Relaxed structures: Fm-3m KF(100) on P42/ncm AuI(001)

5 cells of KF(100) on 4 of AuI(001), with [031] along [100]; the film is strained by +2.5% and +2.5% in the plane and −0.7% along its normal. The learned potential PET-MAD placed the film on the substrate, for up to three pairs of terminations. DFT then relaxed up to 6 Å on each side of the interface, with the rest of the substrate held and the rest of the film rigid, and the same atoms of each slab alone.

The interface (24 Au, 35 F, 24 I and 35 K atoms), relaxed in r2SCAN+rVV10:
118
Lattice="8.5554 0 0 0 8.5554 0 0 0 50.4" pbc="T T F"
I 0 2.143 6.566
I 4.278 2.143 6.566
I 0 6.42 6.566
I 4.278 6.42 6.566
Au 1.066 1.072 8.73
Au 5.344 1.072 8.73
Au 3.212 3.21 8.731
Au 7.49 3.21 8.731
Au 1.066 5.349 8.73
Au 5.344 5.349 8.73
Au 3.212 7.488 8.731
Au 7.49 7.488 8.731
I 2.139 0 10.891
I 6.417 0 10.891
I 2.139 4.278 10.891
I 6.417 4.278 10.891
I 0 2.139 13.598
I 4.278 2.139 13.598
I 0 6.417 13.598
I 4.278 6.417 13.598
Au 3.208 1.069 15.745
Au 7.486 1.069 15.745
Au 1.069 3.208 15.745
Au 5.347 3.208 15.745
Au 3.208 5.347 15.745
Au 7.486 5.347 15.745
Au 1.069 7.486 15.745
Au 5.347 7.486 15.745
I 2.139 0 17.891
I 6.417 0 17.891
I 2.139 4.278 17.891
I 6.417 4.278 17.891
I 4.279 2.162 20.503
I 0.019 2.106 20.586
I 4.26 6.436 20.66
I 8.553 6.394 20.853
Au 5.286 1.128 22.7
Au 3.26 3.171 22.714
Au 7.537 3.177 22.75
Au 1.063 1.055 22.768
Au 1.223 5.198 22.849
Au 5.387 5.348 22.764
Au 3.139 7.521 22.778
Au 7.344 7.621 22.837
I 6.669 4.436 24.878
I 6.139 0.1 24.96
I 2.437 4.199 24.996
I 1.904 8.398 24.951
K 4.194 6.72 28.01
F 5.06 0.715 28.088
K 2.478 1.628 28.076
F 8.456 2.455 28.134
K 5.88 3.254 28.119
F 3.301 4.165 28.078
K 0.708 5.026 28.082
F 6.735 5.857 28.084
F 1.634 7.596 28.076
K 7.657 8.444 28.128
K 5.04 0.726 30.7
F 2.481 1.598 30.681
K 8.469 2.452 30.717
F 5.885 3.298 30.697
K 3.321 4.172 30.696
F 0.755 5.027 30.682
K 6.74 5.87 30.698
F 4.185 6.724 30.663
K 1.638 7.581 30.697
F 7.616 8.434 30.699
F 5.039 0.737 33.32
K 2.473 1.593 33.32
F 8.461 2.448 33.32
K 5.895 3.304 33.32
F 3.328 4.159 33.32
K 0.761 5.015 33.32
F 6.75 5.87 33.32
K 4.184 6.726 33.32
F 1.617 7.581 33.32
K 7.606 8.437 33.32
K 5.039 0.737 35.939
F 2.473 1.593 35.939
K 8.461 2.448 35.939
F 5.895 3.304 35.939
K 3.328 4.159 35.939
F 0.761 5.015 35.939
K 6.75 5.87 35.939
F 4.184 6.726 35.939
K 1.617 7.581 35.939
F 7.606 8.437 35.939
F 5.039 0.737 38.559
K 2.473 1.593 38.559
F 8.461 2.448 38.559
K 5.895 3.304 38.559
F 3.328 4.159 38.559
K 0.761 5.015 38.559
F 6.75 5.87 38.559
K 4.184 6.726 38.559
F 1.617 7.581 38.559
K 7.606 8.437 38.559
K 5.049 0.745 41.183
F 2.47 1.595 41.196
K 8.471 2.456 41.183
F 5.892 3.306 41.196
K 3.338 4.167 41.183
F 0.759 5.017 41.196
K 6.76 5.878 41.183
F 4.181 6.728 41.196
K 1.627 7.59 41.183
F 7.603 8.439 41.196
F 5.037 0.736 43.786
K 2.472 1.593 43.805
F 8.459 2.447 43.786
K 5.894 3.304 43.805
F 3.326 4.158 43.786
K 0.761 5.015 43.805
F 6.748 5.869 43.786
K 4.184 6.726 43.805
F 1.615 7.58 43.786
K 7.606 8.437 43.805

The strained slab of Fm-3m KF(100) alone (35 F and 35 K atoms), relaxed in r2SCAN+rVV10:
70
Lattice="8.5554 0 0 0 8.5554 0 0 0 28.8" pbc="T T F"
K 2.473 1.595 6.535
K 5.895 3.306 6.535
K 0.762 5.017 6.535
K 4.184 6.728 6.535
K 7.606 8.439 6.535
F 5.038 0.739 6.552
F 8.461 2.45 6.552
F 3.327 4.161 6.552
F 6.75 5.872 6.552
F 1.616 7.583 6.552
K 5.04 0.739 9.16
F 2.471 1.595 9.15
K 8.462 2.45 9.16
F 5.894 3.306 9.15
K 3.328 4.161 9.16
F 0.76 5.017 9.15
K 6.751 5.872 9.16
F 4.183 6.728 9.15
K 1.617 7.583 9.16
F 7.605 8.439 9.15
F 5.04 0.739 11.78
K 2.473 1.594 11.78
F 8.462 2.45 11.78
K 5.895 3.305 11.78
F 3.329 4.161 11.78
K 0.762 5.016 11.78
F 6.751 5.872 11.78
K 4.184 6.728 11.78
F 1.618 7.583 11.78
K 7.606 8.439 11.78
K 5.04 0.739 14.4
F 2.473 1.594 14.4
K 8.462 2.45 14.4
F 5.895 3.305 14.4
K 3.329 4.161 14.4
F 0.762 5.016 14.4
K 6.751 5.872 14.4
F 4.184 6.728 14.4
K 1.618 7.583 14.4
F 7.606 8.439 14.4
F 5.04 0.739 17.02
K 2.473 1.594 17.02
F 8.462 2.45 17.02
K 5.895 3.305 17.02
F 3.329 4.161 17.02
K 0.762 5.016 17.02
F 6.751 5.872 17.02
K 4.184 6.728 17.02
F 1.618 7.583 17.02
K 7.606 8.439 17.02
K 5.049 0.747 19.643
K 8.472 2.458 19.643
K 3.338 4.169 19.643
K 6.761 5.88 19.643
K 1.627 7.591 19.643
F 2.47 1.597 19.656
F 5.893 3.308 19.656
F 0.759 5.019 19.656
F 4.181 6.73 19.656
F 7.604 8.441 19.656
F 5.037 0.737 22.246
F 8.46 2.449 22.246
F 3.326 4.16 22.246
F 6.748 5.871 22.246
F 1.615 7.582 22.246
K 2.473 1.595 22.265
K 5.895 3.306 22.265
K 0.762 5.017 22.265
K 4.184 6.728 22.265
K 7.606 8.439 22.265
